Relaxed structures from a DFT study of gaseous Si(GeH3)(OMe)3; name: (germyl)trimethoxysilane

They can include metastable forms and fragments. An ion may have rearranged or come apart. Learned potentials proposed many of the starting structures.

The neutral form of Si(GeH3)(OMe)3 (3 C, 1 Ge, 12 H, 3 O and 1 Si atoms, singlet), relaxed in ωB97X-D3(BJ):
20
pbc="F F F"
Si 0.275 -0.154 -0.008
Ge 0.771 -1.033 -2.14
H 0.746 0.056 -3.228
H 2.157 -1.695 -2.162
H -0.269 -2.098 -2.537
C 1.61 1.472 1.649
O 1.511 0.838 0.379
H 1.736 0.727 2.451
H 0.712 2.075 1.865
H 2.487 2.135 1.635
C -1.44 1.731 -0.853
O -1.171 0.627 -0.004
H -2.483 2.045 -0.695
H -1.314 1.464 -1.917
H -0.775 2.581 -0.628
C -0.958 -2.185 1.238
O 0.156 -1.311 1.14
H -0.768 -2.895 2.057
H -1.103 -2.757 0.305
H -1.882 -1.625 1.454

The cation of Si(GeH3)(OMe)3 (3 C, 1 Ge, 12 H, 3 O and 1 Si atoms, charge +1, doublet), relaxed in ωB97X-D3(BJ):
20
pbc="F F F"
Si 0.096 0.212 -0.011
Ge -0.981 -2.178 0.102
H -2.153 -1.926 1.045
H -1.329 -2.411 -1.365
H 0.178 -2.995 0.663
C -2.143 1.741 0.434
O -1.181 1.07 -0.408
H -3.027 1.098 0.548
H -2.427 2.671 -0.075
H -1.707 1.966 1.418
C 1.901 -0.006 2.05
O 0.621 0.346 1.482
H 2.68 -0.014 1.276
H 1.821 -0.996 2.521
H 2.135 0.747 2.814
C 1.09 0.147 -2.572
O 1.184 -0.033 -1.143
H 0.866 -0.822 -3.039
H 2.068 0.505 -2.919
H 0.309 0.879 -2.82

The anion of Si(GeH3)(OMe)3 (3 C, 1 Ge, 12 H, 3 O and 1 Si atoms, charge -1, doublet), relaxed in ωB97X-D3(BJ):
20
pbc="F F F"
Si 0.234 0.257 -0.377
Ge 1.217 -1.612 -1.74
H 2.332 -0.961 -2.622
H 1.864 -3.064 -1.44
H 0.124 -1.99 -2.8
C 1.407 1.081 1.91
O 1.503 0.321 0.733
H 0.444 0.916 2.43
H 1.492 2.164 1.709
H 2.226 0.784 2.592
C -1.521 2.263 -0.786
O -0.325 1.867 -0.176
H -1.592 3.367 -0.772
H -2.405 1.852 -0.26
H -1.578 1.93 -1.843
C -1.079 -1.877 0.693
O -1.065 -0.504 0.412
H -1.912 -2.091 1.389
H -0.137 -2.214 1.166
H -1.229 -2.489 -0.217

The neutral form of Si(GeH3)(OMe)2 (2 C, 1 Ge, 9 H, 2 O and 1 Si atoms, doublet), relaxed in ωB97X-D3(BJ):
15
pbc="F F F"
Si 0.566 -0.418 -0.208
Ge 1.673 0.445 1.73
H 2.43 1.732 1.352
H 2.699 -0.578 2.239
H 0.692 0.779 2.87
C -0.236 1.936 -1.297
O -0.555 0.649 -0.794
H -1.173 2.435 -1.585
H 0.269 2.553 -0.532
H 0.417 1.872 -2.184
C -1.402 -2.298 -0.349
O -0.276 -1.731 0.305
H -1.124 -2.704 -1.337
H -1.78 -3.121 0.275
H -2.199 -1.55 -0.484

The cation of Si(GeH3)(OMe)2 (2 C, 1 Ge, 9 H, 2 O and 1 Si atoms, charge +1, singlet), relaxed in ωB97X-D3(BJ):
15
pbc="F F F"
Si 0.237 -0.157 0.572
Ge 1.057 -0.703 2.741
H -0.146 -0.462 3.646
H 1.475 -2.163 2.634
H 2.2 0.279 2.964
C -0.741 -1.52 -1.715
O -0.225 -1.316 -0.383
H -1.828 -1.655 -1.648
H -0.275 -2.431 -2.111
H -0.498 -0.663 -2.358
C -0.277 2.196 -0.931
O 0.162 1.356 0.158
H -1.076 1.702 -1.5
H 0.586 2.406 -1.577
H -0.65 3.13 -0.492

The anion of Si(GeH3)(OMe)2 (2 C, 1 Ge, 9 H, 2 O and 1 Si atoms, charge -1, singlet), relaxed in ωB97X-D3(BJ):
15
pbc="F F F"
Si -0.29 0.441 1.215
Ge 2.137 0.055 0.907
H 3.04 1.331 1.056
H 2.723 -0.879 2.018
H 2.704 -0.6 -0.402
C -2.005 -1.458 0.359
O -0.664 -1.068 0.425
H -2.575 -1.142 1.258
H -2.074 -2.561 0.28
H -2.52 -1.025 -0.524
C -0.08 1.37 -1.356
O -0.578 1.568 -0.061
H 1.006 1.586 -1.412
H -0.597 2.051 -2.06
H -0.228 0.331 -1.704
